Relaxed crystal structures

CuMgO2 (Cmme), relaxed in HSE06:
{"group": "Cmme", "cell": {"a": 6.085, "b": 8.133, "c": 3.063}, "sites": [["Cu", "4e", 0.25, 0.25, 0], ["Mg", "4d", 0, 0, 0.5], ["O", "4a", 0.25, 0, 0], ["O", "4g", 0, 0.25, 0.3964]]}

MgNiO2 (P4/mmm), relaxed in HSE06:
{"group": "P4/mmm", "cell": {"a": 2.959, "c": 4.176}, "sites": [["Ni", "1a", 0, 0, 0], ["Mg", "1d", 0.5, 0.5, 0.5], ["O", "1c", 0.5, 0.5, 0], ["O", "1b", 0, 0, 0.5]]}

LiCoO2 (R-3m), relaxed in HSE06:
{"group": "R-3m", "cell": {"a": 2.796, "c": 14.002}, "sites": [["Li", "3b", 0, 0, 0.5], ["Co", "3a", 0, 0, 0], ["O", "6c", 0, 0, 0.261]]}

MgNiO2 (P4/m), relaxed in HSE06:
{"group": "P4/m", "cell": {"a": 6.615, "c": 4.184}, "sites": [["Ni", "1b", 0, 0, 0.5], ["Ni", "4j", 0.099, 0.3005, 0], ["Mg", "1c", 0.5, 0.5, 0], ["Mg", "4k", 0.3965, 0.1987, 0.5], ["O", "1a", 0, 0, 0], ["O", "4j", 0.3989, 0.2005, 0], ["O", "4k", 0.0996, 0.3008, 0.5], ["O", "1d", 0.5, 0.5, 0.5]]}

MgVO2 (P4/m), relaxed in HSE06:
{"group": "P4/m", "cell": {"a": 6.724, "c": 4.264}, "sites": [["V", "1b", 0, 0, 0.5], ["V", "4j", 0.0945, 0.302, 0], ["Mg", "1c", 0.5, 0.5, 0], ["Mg", "4k", 0.3988, 0.2028, 0.5], ["O", "1a", 0, 0, 0], ["O", "4j", 0.4, 0.2086, 0], ["O", "4k", 0.0996, 0.3057, 0.5], ["O", "1d", 0.5, 0.5, 0.5]]}

MgCoO2 (P4/m), relaxed in r2SCAN+U:
{"group": "P4/m", "cell": {"a": 6.694, "c": 4.237}, "sites": [["Co", "1b", 0, 0, 0.5], ["Co", "4j", 0.0981, 0.3021, 0], ["Mg", "1c", 0.5, 0.5, 0], ["Mg", "4k", 0.3968, 0.2005, 0.5], ["O", "1a", 0, 0, 0], ["O", "4j", 0.3991, 0.2043, 0], ["O", "4k", 0.0998, 0.3041, 0.5], ["O", "1d", 0.5, 0.5, 0.5]]}

MgNiO2 (I4/mmm), relaxed in HSE06:
{"group": "I4/mmm", "cell": {"a": 8.366, "c": 8.368}, "sites": [["Ni", "8i", 0.2497, 0, 0], ["Ni", "4e", 0, 0, 0.2502], ["Ni", "4d", 0, 0.5, 0.25], ["Mg", "8f", 0.25, 0.25, 0.25], ["Mg", "8j", 0.2486, 0.5, 0], ["O", "2a", 0, 0, 0], ["O", "2b", 0, 0, 0.5], ["O", "4c", 0, 0.5, 0], ["O", "8h", 0.2508, 0.2508, 0], ["O", "16n", 0, 0.2501, 0.2504]]}

MgNiO2 (P4/mmm), relaxed in HSE06:
{"group": "P4/mmm", "cell": {"a": 4.184, "c": 8.363}, "sites": [["Ni", "2f", 0, 0.5, 0], ["Ni", "2g", 0, 0, 0.2497], ["Mg", "2h", 0.5, 0.5, 0.2466], ["Mg", "2e", 0, 0.5, 0.5], ["O", "1a", 0, 0, 0], ["O", "1c", 0.5, 0.5, 0], ["O", "4i", 0, 0.5, 0.2495], ["O", "1b", 0, 0, 0.5], ["O", "1d", 0.5, 0.5, 0.5]]}

MgNiO2 (I41/amd), relaxed in HSE06:
{"group": "I4_1/amd", "origin": 1, "cell": {"a": 4.185, "c": 8.36}, "sites": [["Ni", "4a", 0, 0, 0], ["Mg", "4b", 0, 0, 0.5], ["O", "8e", 0, 0, 0.2502]]}
